Relaxed structures: Fm-3m Al(111) on R-3m SrSn2As2(0001)

9 cells of Al(111) on 4 of SrSn2As2(0001), with [01-1] along [1-210]; the film is strained by +0.2% and +0.2% in the plane and −0.1% along its normal. The learned potential PET-MAD placed the film on the substrate, for up to three pairs of terminations. DFT then relaxed up to 6 Å on each side of the interface, with the rest of the substrate held and the rest of the film rigid, and the same atoms of each slab alone.

The interface (Al54As16Sn16Sr8), relaxed in r2SCAN+rVV10:
94
Lattice="8.4595 0 0 -4.2298 7.3261 0 0 0 43.2" pbc="T T F"
Sn -0.001 2.445 6.737
Sn 4.229 2.445 6.737
Sn -2.116 6.108 6.737
Sn 2.114 6.108 6.737
As 0 0.004 8.124
As 4.229 0.004 8.124
As -2.115 3.667 8.124
As 2.115 3.667 8.124
Sr 2.114 1.225 10.054
Sr 6.344 1.225 10.054
Sr -0.001 4.888 10.054
Sr 4.229 4.888 10.054
As 0 2.442 12.027
As 4.23 2.442 12.027
As -2.115 6.105 12.027
As 2.115 6.105 12.027
Sn 0 0 13.383
Sn 4.23 0 13.383
Sn -2.115 3.663 13.383
Sn 2.115 3.663 13.383
Sn 2.115 1.221 15.621
Sn 6.345 1.221 15.621
Sn 0 4.884 15.621
Sn 4.23 4.884 15.621
As 0 2.442 16.978
As 4.23 2.442 16.978
As -2.115 6.105 16.978
As 2.115 6.105 16.978
Sr -2.111 3.662 18.938
Sr 2.133 3.659 18.935
Sr -4.215 7.314 18.935
Sr 0.013 7.32 18.915
As 2.15 1.203 20.924
As 6.344 1.207 20.906
As 0.014 4.897 20.904
As 4.24 4.88 20.97
Sn 0.006 2.444 22.165
Sn 4.247 2.456 22.363
Sn -2.118 6.088 22.361
Sn 2.13 6.102 22.37
Al 1.446 0.043 24.995
Al 4.282 0.007 24.999
Al 7.127 0.034 24.99
Al 0.046 2.453 24.976
Al 2.831 2.451 24.997
Al 5.721 2.46 24.997
Al -1.349 4.864 24.999
Al 1.45 4.857 24.995
Al 4.286 4.889 25.003
Al 0.069 0.829 27.318
Al 2.881 0.82 27.325
Al 5.697 0.828 27.318
Al -1.348 3.261 27.313
Al 1.466 3.251 27.32
Al 4.29 3.259 27.305
Al -2.757 5.706 27.304
Al 0.052 5.702 27.319
Al 2.889 5.699 27.309
Al 1.498 1.618 29.6
Al 4.318 1.618 29.6
Al 7.138 1.618 29.6
Al 0.088 4.06 29.6
Al 2.908 4.06 29.6
Al 5.728 4.06 29.6
Al -1.322 6.502 29.6
Al 1.498 6.502 29.6
Al 4.318 6.502 29.6
Al 0.088 2.432 31.895
Al 2.908 2.432 31.895
Al 5.728 2.432 31.895
Al -1.322 4.874 31.895
Al 1.498 4.874 31.895
Al 4.318 4.874 31.895
Al -2.732 7.316 31.895
Al 0.088 7.316 31.895
Al 2.908 7.316 31.895
Al 0.092 0.803 34.187
Al 2.912 0.803 34.187
Al 5.732 0.803 34.187
Al -1.318 3.245 34.187
Al 1.502 3.245 34.187
Al 4.322 3.245 34.187
Al -2.728 5.687 34.187
Al 0.092 5.687 34.187
Al 2.912 5.687 34.187
Al 1.505 1.612 36.502
Al 4.324 1.612 36.502
Al 7.144 1.612 36.502
Al 0.095 4.054 36.502
Al 2.915 4.054 36.502
Al 5.734 4.054 36.502
Al -1.315 6.496 36.502
Al 1.505 6.496 36.502
Al 4.324 6.496 36.502

The strained slab of Fm-3m Al(111) alone (Al54), relaxed in r2SCAN+rVV10:
54
Lattice="8.4595 0 0 -4.2298 7.3261 0 0 0 25.6" pbc="T T F"
Al 1.454 0.023 7.01
Al 4.274 0.023 7.01
Al 7.093 0.023 7.01
Al 0.044 2.466 7.01
Al 2.864 2.466 7.01
Al 5.684 2.466 7.01
Al -1.366 4.907 7.01
Al 1.454 4.907 7.01
Al 4.274 4.907 7.01
Al 0.051 0.835 9.357
Al 2.871 0.835 9.357
Al 5.691 0.835 9.357
Al -1.359 3.277 9.357
Al 1.461 3.277 9.357
Al 4.281 3.277 9.357
Al -2.769 5.719 9.357
Al 0.051 5.719 9.357
Al 2.871 5.719 9.357
Al 1.48 1.641 11.652
Al 4.3 1.641 11.652
Al 7.12 1.641 11.652
Al 0.07 4.083 11.652
Al 2.89 4.083 11.652
Al 5.71 4.083 11.652
Al -1.339 6.525 11.652
Al 1.48 6.525 11.652
Al 4.3 6.525 11.652
Al 1.48 0.013 13.947
Al 4.3 0.013 13.947
Al 7.12 0.013 13.947
Al 0.07 2.455 13.947
Al 2.89 2.455 13.947
Al 5.71 2.455 13.947
Al -1.339 4.897 13.947
Al 1.48 4.897 13.947
Al 4.3 4.897 13.947
Al 0.075 0.826 16.239
Al 2.895 0.826 16.239
Al 5.714 0.826 16.239
Al -1.335 3.268 16.239
Al 1.485 3.268 16.239
Al 4.304 3.268 16.239
Al -2.745 5.71 16.239
Al 0.075 5.71 16.239
Al 2.895 5.71 16.239
Al 1.487 1.635 18.554
Al 4.307 1.635 18.554
Al 7.127 1.635 18.554
Al 0.077 4.077 18.554
Al 2.897 4.077 18.554
Al 5.717 4.077 18.554
Al -1.333 6.519 18.554
Al 1.487 6.519 18.554
Al 4.307 6.519 18.554
